Relaxed surfaces of Pt7Ge (Fm-3m)

Miller indices refer to the conventional cell with roughly a = 7.9 Å. A slab's termination, or an adsorbate's site, needn't be the most stable one. Unless it was free, the lattice is the bulk crystal's, which may come from another functional.

A (111) slab (2 Ge and 14 Pt atoms), relaxed in RPBE with the first 8 atoms held:
16
Lattice="5.6473 0 0 -2.8236 4.8907 0 0 0 21.1364" pbc="T T F"
Ge 0 0 5.885
Pt -1.406 2.449 5.863
Pt 1.406 2.449 5.863
Pt 0 4.884 5.863
Pt 1.412 0.815 8.165
Pt 4.235 0.815 8.165
Pt 0 3.26 8.165
Pt 2.824 3.26 8.165
Pt 0 1.625 10.435
Pt -1.416 4.078 10.435
Pt 1.416 4.078 10.435
Ge 2.824 1.63 10.711
Pt 0 0 12.782
Pt 2.824 0.004 12.781
Pt 1.415 2.443 12.781
Pt 4.232 2.443 12.781

A (111) slab with H added as an adsorbate (2 Ge, 1 H and 14 Pt atoms), relaxed in RPBE with the first 8 atoms held:
17
Lattice="5.6473 0 0 -2.8236 4.8907 0 0 0 21.1364" pbc="T T F"
Ge 0 0 5.885
Pt -1.406 2.449 5.863
Pt 1.406 2.449 5.863
Pt 0 4.884 5.863
Pt 1.412 0.815 8.165
Pt 4.235 0.815 8.165
Pt 0 3.26 8.165
Pt 2.824 3.26 8.165
Pt 0.012 1.628 10.437
Pt -1.408 4.088 10.437
Pt 1.42 4.08 10.46
Ge 2.828 1.633 10.664
Pt 4.213 2.432 12.749
Pt 1.401 2.466 12.822
Pt 0.013 4.871 12.822
Pt 2.784 4.868 12.831
H 1.406 0.812 13.69

A (111) slab with H added as an adsorbate (2 Ge, 1 H and 14 Pt atoms), relaxed in RPBE with the first 8 atoms held:
17
Lattice="5.6473 0 0 -2.8236 4.8907 0 0 0 21.1364" pbc="T T F"
Ge 0 0 5.885
Pt -1.406 2.449 5.863
Pt 1.406 2.449 5.863
Pt 0 4.884 5.863
Pt 1.412 0.815 8.165
Pt 4.235 0.815 8.165
Pt 0 3.26 8.165
Pt 2.824 3.26 8.165
Pt 0 1.633 10.443
Pt -1.41 4.074 10.443
Pt 1.41 4.074 10.443
Ge 2.824 1.63 10.673
Pt 0 0 12.745
Pt -1.398 2.453 12.838
Pt 1.398 2.453 12.838
Pt 0 4.875 12.838
H 2.824 1.63 13.741

A (111) slab with H added as an adsorbate (2 Ge, 1 H and 14 Pt atoms), relaxed in RPBE with the first 8 atoms held:
17
Lattice="5.6473 0 0 -2.8236 4.8907 0 0 0 21.1364" pbc="T T F"
Pt 0 0 5.835
Pt 2.824 0.022 5.884
Pt 1.431 2.434 5.884
Pt 4.216 2.434 5.884
Pt 0 1.63 8.165
Ge 2.824 1.63 8.165
Pt -1.412 4.076 8.165
Pt 1.412 4.076 8.165
Pt 2.824 3.193 10.445
Pt 1.414 0.746 10.478
Pt 4.233 0.746 10.478
Pt 0 3.223 10.465
Ge 0 0.006 12.691
Pt 1.406 2.366 12.743
Pt 4.241 2.366 12.743
Pt 0 4.807 12.904
H 0.001 4.757 14.469

A (111) slab (2 Ge and 14 Pt atoms), relaxed in RPBE with the first 8 atoms held:
16
Lattice="5.6473 0 0 -2.8236 4.8907 0 0 0 21.1364" pbc="T T F"
Pt 0 0 5.835
Pt 2.824 0.022 5.884
Pt 1.431 2.434 5.884
Pt 4.216 2.434 5.884
Pt 0 1.63 8.165
Ge 2.824 1.63 8.165
Pt -1.412 4.076 8.165
Pt 1.412 4.076 8.165
Pt 0 3.26 10.448
Pt 1.409 0.813 10.458
Pt 4.239 0.813 10.458
Pt 2.824 3.264 10.458
Ge 0 0 12.736
Pt -1.405 2.449 12.751
Pt 1.405 2.449 12.751
Pt 0 4.883 12.751

A (111) slab with OH added as an adsorbate (2 Ge, 1 H, 1 O and 14 Pt atoms), relaxed in RPBE with the first 8 atoms held:
18
Lattice="5.6473 0 0 -2.8236 4.8907 0 0 0 21.1364" pbc="T T F"
Pt 0 0 5.835
Pt 2.824 0.022 5.884
Pt 1.431 2.434 5.884
Pt 4.216 2.434 5.884
Pt 0 1.63 8.165
Ge 2.824 1.63 8.165
Pt -1.412 4.076 8.165
Pt 1.412 4.076 8.165
Pt 1.392 0.832 10.449
Pt 4.237 0.78 10.445
Pt 2.861 3.269 10.441
Pt 0.006 3.256 10.476
Pt -1.225 2.142 12.763
Pt 1.598 2.733 12.759
Pt -0.323 4.886 12.759
Ge 2.836 4.865 13.46
O 2.819 4.831 15.292
H 0.539 0.657 15.664

A (111) slab with OH added as an adsorbate (2 Ge, 1 H, 1 O and 14 Pt atoms), relaxed in RPBE with the first 8 atoms held:
18
Lattice="5.6473 0 0 -2.8236 4.8907 0 0 0 21.1364" pbc="T T F"
Pt 0 0 5.835
Pt 2.824 0.022 5.884
Pt 1.431 2.434 5.884
Pt 4.216 2.434 5.884
Pt 0 1.63 8.165
Ge 2.824 1.63 8.165
Pt -1.412 4.076 8.165
Pt 1.412 4.076 8.165
Pt 1.398 0.903 10.444
Pt 4.25 0.903 10.444
Pt 0 3.342 10.436
Pt 2.824 3.309 10.554
Ge 2.824 4.876 12.646
Pt 2.824 0.247 12.7
Pt -1.417 2.685 12.839
Pt 1.417 2.685 12.839
O 0 2.387 14.494
H 0 3.228 14.988

A (111) slab with OH added as an adsorbate (2 Ge, 1 H, 1 O and 14 Pt atoms), relaxed in RPBE with the first 8 atoms held:
18
Lattice="5.6473 0 0 -2.8236 4.8907 0 0 0 21.1364" pbc="T T F"
Ge 0 0 5.885
Pt -1.406 2.449 5.863
Pt 1.406 2.449 5.863
Pt 0 4.884 5.863
Pt 1.412 0.815 8.165
Pt 4.235 0.815 8.165
Pt 0 3.26 8.165
Pt 2.824 3.26 8.165
Pt 0.081 1.659 10.407
Pt -1.348 4.13 10.407
Pt 1.448 4.098 10.539
Ge 2.964 1.711 10.625
Pt 0.265 0.154 12.739
Pt -1.081 2.637 12.737
Pt 3.134 0.182 12.837
Pt 1.724 2.625 12.836
O 2.327 1.344 14.537
H 3.104 1.793 14.928

A (111) slab (2 Ge and 14 Pt atoms), relaxed in RPBE with the first 8 atoms held:
16
Lattice="5.6473 0 0 -2.8236 4.8907 0 0 0 21.1364" pbc="T T F"
Pt 0 0 5.835
Pt 2.824 0.022 5.884
Pt 1.431 2.434 5.884
Pt 4.216 2.434 5.884
Pt 0 1.63 8.165
Ge 2.824 1.63 8.165
Pt -1.412 4.076 8.165
Pt 1.412 4.076 8.165
Pt 1.393 0.842 10.456
Pt 4.222 0.781 10.458
Pt 0 3.258 10.469
Pt 2.86 3.263 10.459
Pt -1.263 2.198 12.789
Pt 1.545 2.686 12.788
Pt -0.283 4.875 12.788
Ge 2.822 4.883 12.812

A (111) slab with H added as an adsorbate (2 Ge, 1 H and 14 Pt atoms), relaxed in RPBE with the first 8 atoms held:
17
Lattice="5.6473 0 0 -2.8236 4.8907 0 0 0 21.1364" pbc="T T F"
Pt 0 0 5.835
Pt 2.824 0.022 5.884
Pt 1.431 2.434 5.884
Pt 4.216 2.434 5.884
Pt 0 1.63 8.165
Ge 2.824 1.63 8.165
Pt -1.412 4.076 8.165
Pt 1.412 4.076 8.165
Pt 1.429 0.791 10.456
Pt 4.254 0.843 10.458
Pt 0.003 3.262 10.481
Pt 2.796 3.266 10.461
Ge -2.82 4.888 12.735
Pt 1.24 2.218 12.828
Pt -1.512 2.706 12.829
Pt 0.286 4.848 12.831
H 2.828 1.628 13.616

A (111) slab with H added as an adsorbate (2 Ge, 1 H and 14 Pt atoms), relaxed in RPBE with the first 8 atoms held:
17
Lattice="5.6473 0 0 -2.8236 4.8907 0 0 0 21.1364" pbc="T T F"
Pt 0 0 5.835
Pt 2.824 0.022 5.884
Pt 1.431 2.434 5.884
Pt 4.216 2.434 5.884
Pt 0 1.63 8.165
Ge 2.824 1.63 8.165
Pt -1.412 4.076 8.165
Pt 1.412 4.076 8.165
Pt 1.441 0.889 10.43
Pt 4.275 0.83 10.507
Pt 0.023 3.296 10.476
Pt 2.899 3.295 10.466
Ge -0.006 0.094 12.739
Pt 2.549 0.079 12.775
Pt 1.559 2.776 12.782
Pt -1.261 2.319 12.92
H -1.227 2.373 14.486

A (111) slab with GePt3 beyond the crystal's formula (3 Ge and 17 Pt atoms), relaxed in r2SCAN:
20
Lattice="5.5695 0 0 -2.7848 4.8234 0 0 0 23.315" pbc="T T F"
Pt 0 1.615 7.122
Ge 2.785 1.608 7.145
Pt -1.386 4.016 7.122
Pt 1.386 4.016 7.122
Pt 1.394 0.805 9.396
Pt 4.175 0.805 9.396
Pt 0 3.216 9.403
Pt 2.785 3.214 9.396
Ge 0 0 11.658
Pt 2.785 0 11.658
Pt -1.392 2.412 11.658
Pt 1.392 2.412 11.658
Pt 0 1.61 13.919
Pt 2.785 1.608 13.912
Pt -1.391 4.018 13.919
Pt 1.391 4.018 13.919
Pt 1.398 0.807 16.193
Pt 4.171 0.807 16.193
Ge 0 3.216 16.17
Pt 2.785 3.209 16.193

A (111) slab with GePt beyond the crystal's formula (6 Ge and 36 Pt atoms), relaxed in r2SCAN:
42
Lattice="5.5695 0 0 0 9.6467 0 0 0 27.8625" pbc="T T F"
Ge 0 3.156 7.467
Pt 0 4.835 9.232
Pt 1.417 2.381 9.281
Pt 4.153 2.381 9.281
Pt 2.785 4.848 9.313
Pt 1.381 7.214 9.408
Pt 4.188 7.214 9.408
Pt 0 9.596 9.393
Pt 2.785 0.027 9.473
Ge 0 6.448 11.541
Pt 0 1.605 11.634
Pt 1.386 4.033 11.601
Pt 4.183 4.033 11.601
Ge 2.785 1.515 11.69
Pt 2.785 6.412 11.706
Pt 1.382 8.794 11.738
Pt 4.187 8.794 11.738
Pt 2.785 3.231 13.845
Pt 1.392 0.804 13.931
Pt 4.177 0.804 13.931
Pt 0 3.234 13.857
Pt 1.392 5.627 13.931
Pt 4.177 5.627 13.931
Pt 0 8.024 14.017
Pt 2.785 8.021 14.005
Pt 1.402 2.46 16.124
Pt 4.167 2.46 16.124
Pt 2.785 0.003 16.229
Ge 0 0.093 16.173
Pt 0 4.842 16.156
Ge 2.785 4.806 16.321
Pt 1.399 7.222 16.262
Pt 4.171 7.222 16.262
Pt 0 1.581 18.389
Pt 2.785 1.659 18.47
Pt 1.403 4.041 18.454
Pt 4.166 4.041 18.454
Pt 0 6.407 18.549
Pt 2.785 6.42 18.631
Pt 1.368 8.873 18.582
Pt 4.201 8.873 18.582
Ge 2.785 8.098 20.396

A (111) slab with Ge2Pt4 beyond the crystal's formula (4 Ge and 18 Pt atoms), relaxed in r2SCAN:
22
Lattice="5.5695 0 0 -2.7848 4.8234 0 0 0 27.8625" pbc="T T F"
Ge 0 3.216 7.497
Pt 0 0 9.319
Pt 2.785 0.031 9.293
Pt 1.419 2.396 9.293
Pt 4.15 2.396 9.293
Pt 0 1.609 11.638
Pt -1.391 4.019 11.638
Pt 1.391 4.019 11.638
Ge 2.785 1.608 11.78
Pt 1.392 0.804 13.931
Pt 4.177 0.804 13.931
Pt 0 3.216 13.931
Pt 2.785 3.216 13.931
Ge 0 0 16.082
Pt -1.391 2.412 16.225
Pt 1.391 2.412 16.225
Pt 0 4.822 16.225
Pt 2.785 1.608 18.543
Pt 0 1.577 18.57
Pt -1.419 4.035 18.57
Pt 1.419 4.035 18.57
Ge 0 3.216 20.365

A (111) slab with O added as an adsorbate (6 Ge, 1 O and 42 Pt atoms), relaxed in RPBE with the first 24 atoms held:
49
Lattice="0 9.7813 0 -8.4709 4.8907 0 0 0 21.1364" pbc="T T F"
Pt 0 0 5.835
Pt -2.824 4.891 5.835
Pt -5.647 9.781 5.835
Pt -4.216 2.434 5.884
Pt -1.431 2.434 5.884
Pt -5.647 4.913 5.884
Pt 0 4.913 5.884
Pt -7.04 7.325 5.884
Pt -4.254 7.325 5.884
Pt -1.393 7.325 5.884
Pt -2.824 9.803 5.884
Pt -7.078 12.216 5.884
Ge -2.824 1.63 8.165
Pt 0 1.63 8.165
Pt -7.059 4.076 8.165
Pt -4.235 4.076 8.165
Pt -1.412 4.076 8.165
Ge -5.647 6.521 8.165
Pt -2.824 6.521 8.165
Ge 0 6.521 8.165
Pt -7.059 8.966 8.165
Pt -4.235 8.966 8.165
Pt -1.412 8.966 8.165
Pt -5.647 11.412 8.165
Pt -1.51 0.872 10.361
Pt -0.011 3.255 10.429
Pt -1.342 5.76 10.365
Pt -5.66 8.063 10.365
Pt -2.825 8.163 10.429
Pt -5.667 3.272 10.481
Pt -2.826 3.325 10.51
Pt -4.191 5.71 10.497
Pt -7.04 10.556 10.497
Pt -4.293 10.566 10.51
Pt -7.126 5.683 10.606
Pt -0.014 8.22 10.606
Pt -4.195 2.422 12.748
Ge -0.108 0.062 12.762
Pt -1.321 2.347 12.768
Ge -2.838 4.836 12.767
Pt -0.2 4.823 12.752
Pt -5.461 5.029 12.795
Pt -1.562 7.2 12.753
Pt -7.016 7.534 12.753
Pt -4.277 7.543 12.752
Ge -5.607 9.821 12.767
Pt -2.693 9.752 12.768
Pt -7.086 11.996 12.795
O -7.162 4.135 13.774

A (111) slab with O added as an adsorbate (6 Ge, 1 O and 42 Pt atoms), relaxed in RPBE with the first 24 atoms held:
49
Lattice="0 9.7813 0 -8.4709 4.8907 0 0 0 21.1364" pbc="T T F"
Ge 0 0 5.885
Pt -4.242 2.449 5.863
Pt -1.406 2.449 5.863
Pt -5.647 4.884 5.863
Ge -2.824 4.891 5.885
Pt 0 4.884 5.863
Pt -7.065 7.34 5.863
Pt -4.229 7.34 5.863
Pt -1.418 7.34 5.863
Ge -5.647 9.781 5.885
Pt -2.824 9.774 5.863
Pt -7.053 12.23 5.863
Pt -1.412 0.815 8.165
Pt -5.647 3.26 8.165
Pt -2.824 3.26 8.165
Pt 0 3.26 8.165
Pt -7.059 5.706 8.165
Pt -4.235 5.706 8.165
Pt -1.412 5.706 8.165
Pt -5.647 8.151 8.165
Pt -2.824 8.151 8.165
Pt 0 8.151 8.165
Pt -7.059 10.596 8.165
Pt -4.235 10.596 8.165
Pt -1.435 4.056 10.422
Pt -2.792 6.522 10.421
Pt -4.218 8.993 10.421
Pt -5.676 11.401 10.422
Pt -0.002 1.61 10.45
Pt -4.28 4.126 10.472
Pt -7.038 8.902 10.472
Pt -1.388 8.98 10.474
Pt -7.077 13.866 10.45
Ge -5.649 6.519 10.626
Ge -2.802 1.637 10.663
Ge -8.453 11.427 10.663
Pt -4.259 7.322 12.716
Pt -1.476 2.448 12.775
Pt -5.596 4.83 12.839
Pt -2.83 4.885 12.776
Pt -0.046 4.893 12.751
Pt -1.446 7.302 12.786
Pt -7.086 7.409 12.838
Pt -5.655 9.778 12.776
Pt -2.87 9.768 12.786
Pt -7.088 12.17 12.775
Pt -4.256 12.184 12.751
Pt -0.128 9.708 12.881
O -7.105 5.678 13.981

A (111) slab with CO added as an adsorbate (1 C, 6 Ge, 1 O and 42 Pt atoms), relaxed in RPBE with the first 24 atoms held:
50
Lattice="0 9.7813 0 -8.4709 4.8907 0 0 0 21.1364" pbc="T T F"
Pt 0 0 5.835
Pt -2.824 4.891 5.835
Pt -5.647 9.781 5.835
Pt -4.216 2.434 5.884
Pt -1.431 2.434 5.884
Pt -5.647 4.913 5.884
Pt 0 4.913 5.884
Pt -7.04 7.325 5.884
Pt -4.254 7.325 5.884
Pt -1.393 7.325 5.884
Pt -2.824 9.803 5.884
Pt -7.078 12.216 5.884
Ge -2.824 1.63 8.165
Pt 0 1.63 8.165
Pt -7.059 4.076 8.165
Pt -4.235 4.076 8.165
Pt -1.412 4.076 8.165
Ge -5.647 6.521 8.165
Pt -2.824 6.521 8.165
Ge 0 6.521 8.165
Pt -7.059 8.966 8.165
Pt -4.235 8.966 8.165
Pt -1.412 8.966 8.165
Pt -5.647 11.412 8.165
Pt -1.409 0.813 10.489
Pt -5.614 3.241 10.468
Pt -0.034 3.241 10.468
Pt -2.824 3.264 10.489
Pt -7.048 5.691 10.451
Pt -4.228 5.723 10.451
Pt -1.419 5.722 10.451
Pt -5.665 8.149 10.451
Pt -2.824 8.19 10.468
Pt -7.07 10.582 10.451
Pt -4.238 10.595 10.489
Pt -8.453 13.04 10.451
Ge -8.329 4.809 12.701
Ge -2.823 5.054 12.701
Ge -5.789 9.699 12.7
Pt -5.598 4.873 12.764
Pt -0.05 4.873 12.764
Pt -7.099 7.302 12.764
Pt -4.245 7.388 12.764
Pt -1.402 7.387 12.764
Pt -7.02 12.192 12.764
Pt -4.242 2.449 12.879
Pt -1.406 2.449 12.88
Pt -2.823 9.774 12.879
C -2.824 1.63 14.216
O -2.825 11.411 15.412

A (111) slab with CO added as an adsorbate (1 C, 6 Ge, 1 O and 42 Pt atoms), relaxed in RPBE with the first 24 atoms held:
50
Lattice="0 9.7813 0 -8.4709 4.8907 0 0 0 21.1364" pbc="T T F"
Ge 0 0 5.885
Pt -4.242 2.449 5.863
Pt -1.406 2.449 5.863
Pt -5.647 4.884 5.863
Ge -2.824 4.891 5.885
Pt 0 4.884 5.863
Pt -7.065 7.34 5.863
Pt -4.229 7.34 5.863
Pt -1.418 7.34 5.863
Ge -5.647 9.781 5.885
Pt -2.824 9.774 5.863
Pt -7.053 12.23 5.863
Pt -1.412 0.815 8.165
Pt -5.647 3.26 8.165
Pt -2.824 3.26 8.165
Pt 0 3.26 8.165
Pt -7.059 5.706 8.165
Pt -4.235 5.706 8.165
Pt -1.412 5.706 8.165
Pt -5.647 8.151 8.165
Pt -2.824 8.151 8.165
Pt 0 8.151 8.165
Pt -7.059 10.596 8.165
Pt -4.235 10.596 8.165
Pt -1.428 4.07 10.426
Pt -2.797 6.529 10.428
Pt -4.215 8.985 10.428
Pt -5.66 11.401 10.426
Pt -7.063 4.093 10.456
Pt -4.275 4.135 10.457
Pt -8.458 6.509 10.456
Pt -7.027 8.902 10.457
Pt -1.381 8.984 10.452
Ge -2.813 1.648 10.654
Ge -5.665 6.51 10.733
Ge -8.45 11.412 10.654
Pt -4.213 7.349 12.749
Pt -1.464 2.466 12.769
Pt -2.835 4.9 12.777
Pt -0.016 4.879 12.757
Pt -1.393 7.332 12.767
Pt -5.645 9.767 12.777
Pt -2.818 9.799 12.767
Pt -7.068 12.171 12.769
Pt -4.254 12.219 12.757
Pt -5.636 4.874 12.92
Pt -7.068 7.354 12.92
Pt -0.03 9.764 12.909
C -7.07 5.7 14.241
O -7.088 5.689 15.435

A (111) slab with CO added as an adsorbate (1 C, 6 Ge, 1 O and 42 Pt atoms), relaxed in RPBE with the first 24 atoms held:
50
Lattice="0 9.7813 0 -8.4709 4.8907 0 0 0 21.1364" pbc="T T F"
Ge 0 0 5.885
Pt -4.242 2.449 5.863
Pt -1.406 2.449 5.863
Pt -5.647 4.884 5.863
Ge -2.824 4.891 5.885
Pt 0 4.884 5.863
Pt -7.065 7.34 5.863
Pt -4.229 7.34 5.863
Pt -1.418 7.34 5.863
Ge -5.647 9.781 5.885
Pt -2.824 9.774 5.863
Pt -7.053 12.23 5.863
Pt -1.412 0.815 8.165
Pt -5.647 3.26 8.165
Pt -2.824 3.26 8.165
Pt 0 3.26 8.165
Pt -7.059 5.706 8.165
Pt -4.235 5.706 8.165
Pt -1.412 5.706 8.165
Pt -5.647 8.151 8.165
Pt -2.824 8.151 8.165
Pt 0 8.151 8.165
Pt -7.059 10.596 8.165
Pt -4.235 10.596 8.165
Pt -1.423 4.06 10.428
Pt -2.799 6.519 10.423
Pt -4.224 8.988 10.423
Pt -1.4 8.973 10.424
Pt -5.666 11.409 10.428
Pt -7.059 4.096 10.46
Pt -4.284 4.142 10.473
Pt -8.454 6.511 10.46
Pt -7.026 8.891 10.473
Ge -2.825 1.665 10.658
Ge -5.671 6.507 10.689
Ge -8.442 11.393 10.658
Pt -4.212 7.349 12.714
Pt -1.446 2.436 12.784
Pt -2.816 4.879 12.773
Pt -0.004 4.866 12.772
Pt -1.402 7.306 12.754
Pt -0.075 9.738 12.785
Pt -5.654 9.794 12.773
Pt -2.845 9.805 12.754
Pt -7.084 12.202 12.784
Pt -4.259 12.235 12.772
Pt -5.652 4.888 12.971
Pt -7.064 7.333 12.971
C -6.403 6.083 14.423
O -6.423 6.072 15.603

A (111) slab with CO added as an adsorbate (1 C, 6 Ge, 1 O and 42 Pt atoms), relaxed in RPBE with the first 24 atoms held:
50
Lattice="0 9.7813 0 -8.4709 4.8907 0 0 0 21.1364" pbc="T T F"
Ge 0 0 5.885
Pt -4.242 2.449 5.863
Pt -1.406 2.449 5.863
Pt -5.647 4.884 5.863
Ge -2.824 4.891 5.885
Pt 0 4.884 5.863
Pt -7.065 7.34 5.863
Pt -4.229 7.34 5.863
Pt -1.418 7.34 5.863
Ge -5.647 9.781 5.885
Pt -2.824 9.774 5.863
Pt -7.053 12.23 5.863
Pt -1.412 0.815 8.165
Pt -5.647 3.26 8.165
Pt -2.824 3.26 8.165
Pt 0 3.26 8.165
Pt -7.059 5.706 8.165
Pt -4.235 5.706 8.165
Pt -1.412 5.706 8.165
Pt -5.647 8.151 8.165
Pt -2.824 8.151 8.165
Pt 0 8.151 8.165
Pt -7.059 10.596 8.165
Pt -4.235 10.596 8.165
Pt -4.238 4.083 10.423
Pt -1.417 4.069 10.423
Pt -2.816 6.519 10.423
Pt -7.054 8.96 10.423
Pt -4.233 8.974 10.423
Pt -5.655 11.41 10.422
Pt 0 1.604 10.475
Pt -7.082 4.088 10.475
Pt -1.389 8.979 10.474
Ge -2.815 1.625 10.669
Ge -5.656 6.516 10.669
Ge 0 6.531 10.669
Pt -4.235 2.445 12.762
Pt -1.44 2.478 12.764
Pt -5.605 4.899 12.763
Pt -2.824 4.891 12.776
Pt 0 4.892 12.762
Pt -4.236 7.336 12.762
Pt -1.426 7.296 12.763
Pt -7.031 7.368 12.764
Pt -5.647 9.781 12.776
Pt -2.865 9.79 12.763
Pt -7.045 12.186 12.763
Pt 0 0 12.963
C -0.001 9.773 14.814
O -0.002 9.767 15.968

A (111) slab (6 Ge and 42 Pt atoms), relaxed in RPBE with the first 24 atoms held:
48
Lattice="0 9.7813 0 -8.4709 4.8907 0 0 0 21.1364" pbc="T T F"
Pt 0 0 5.835
Pt -2.824 4.891 5.835
Pt -5.647 9.781 5.835
Pt -4.216 2.434 5.884
Pt -1.431 2.434 5.884
Pt -5.647 4.913 5.884
Pt 0 4.913 5.884
Pt -7.04 7.325 5.884
Pt -4.254 7.325 5.884
Pt -1.393 7.325 5.884
Pt -2.824 9.803 5.884
Pt -7.078 12.216 5.884
Ge -2.824 1.63 8.165
Pt 0 1.63 8.165
Pt -7.059 4.076 8.165
Pt -4.235 4.076 8.165
Pt -1.412 4.076 8.165
Ge -5.647 6.521 8.165
Pt -2.824 6.521 8.165
Ge 0 6.521 8.165
Pt -7.059 8.966 8.165
Pt -4.235 8.966 8.165
Pt -1.412 8.966 8.165
Pt -5.647 11.412 8.165
Pt -5.648 3.261 10.443
Pt 0 3.261 10.443
Pt -2.824 8.15 10.443
Pt -1.409 0.814 10.455
Pt -2.824 3.264 10.455
Pt -7.061 5.704 10.462
Pt -4.233 5.705 10.462
Pt -1.414 5.705 10.462
Pt -5.648 8.153 10.462
Pt 0 8.154 10.462
Pt -7.057 10.595 10.461
Pt -4.238 10.595 10.455
Pt -4.241 2.448 12.746
Pt -1.407 2.449 12.746
Ge -8.458 4.883 12.734
Ge -2.823 4.905 12.734
Ge -5.66 9.774 12.734
Pt -2.823 9.775 12.746
Pt -5.642 4.88 12.757
Pt -0.005 4.88 12.758
Pt -7.071 7.337 12.758
Pt -4.229 7.346 12.757
Pt -1.418 7.345 12.758
Pt -7.048 12.227 12.757

A (111) slab (6 Ge and 42 Pt atoms), relaxed in RPBE with the first 24 atoms held:
48
Lattice="0 9.7813 0 -8.4709 4.8907 0 0 0 21.1364" pbc="T T F"
Ge 0 0 5.885
Pt -4.242 2.449 5.863
Pt -1.406 2.449 5.863
Pt -5.647 4.884 5.863
Ge -2.824 4.891 5.885
Pt 0 4.884 5.863
Pt -7.065 7.34 5.863
Pt -4.229 7.34 5.863
Pt -1.418 7.34 5.863
Ge -5.647 9.781 5.885
Pt -2.824 9.774 5.863
Pt -7.053 12.23 5.863
Pt -1.412 0.815 8.165
Pt -5.647 3.26 8.165
Pt -2.824 3.26 8.165
Pt 0 3.26 8.165
Pt -7.059 5.706 8.165
Pt -4.235 5.706 8.165
Pt -1.412 5.706 8.165
Pt -5.647 8.151 8.165
Pt -2.824 8.151 8.165
Pt 0 8.151 8.165
Pt -7.059 10.596 8.165
Pt -4.235 10.596 8.165
Pt 0 1.623 10.436
Pt -7.065 4.079 10.436
Pt -4.234 4.079 10.432
Pt -1.419 4.076 10.435
Pt -2.824 6.516 10.436
Pt -7.056 8.966 10.432
Pt -4.24 8.969 10.436
Pt -1.409 8.968 10.434
Pt -5.65 11.405 10.435
Ge -2.817 1.632 10.7
Ge -5.652 6.518 10.708
Ge -8.466 11.417 10.7
Pt -1.417 2.443 12.784
Pt -5.651 4.893 12.78
Pt -2.828 4.887 12.783
Pt -0.002 4.893 12.78
Pt -7.059 7.332 12.78
Pt -4.241 7.333 12.783
Pt -1.41 7.333 12.778
Pt -5.652 9.779 12.783
Pt -2.825 9.785 12.778
Pt -0.005 9.778 12.787
Pt -7.064 12.223 12.784
Pt -4.235 12.224 12.78
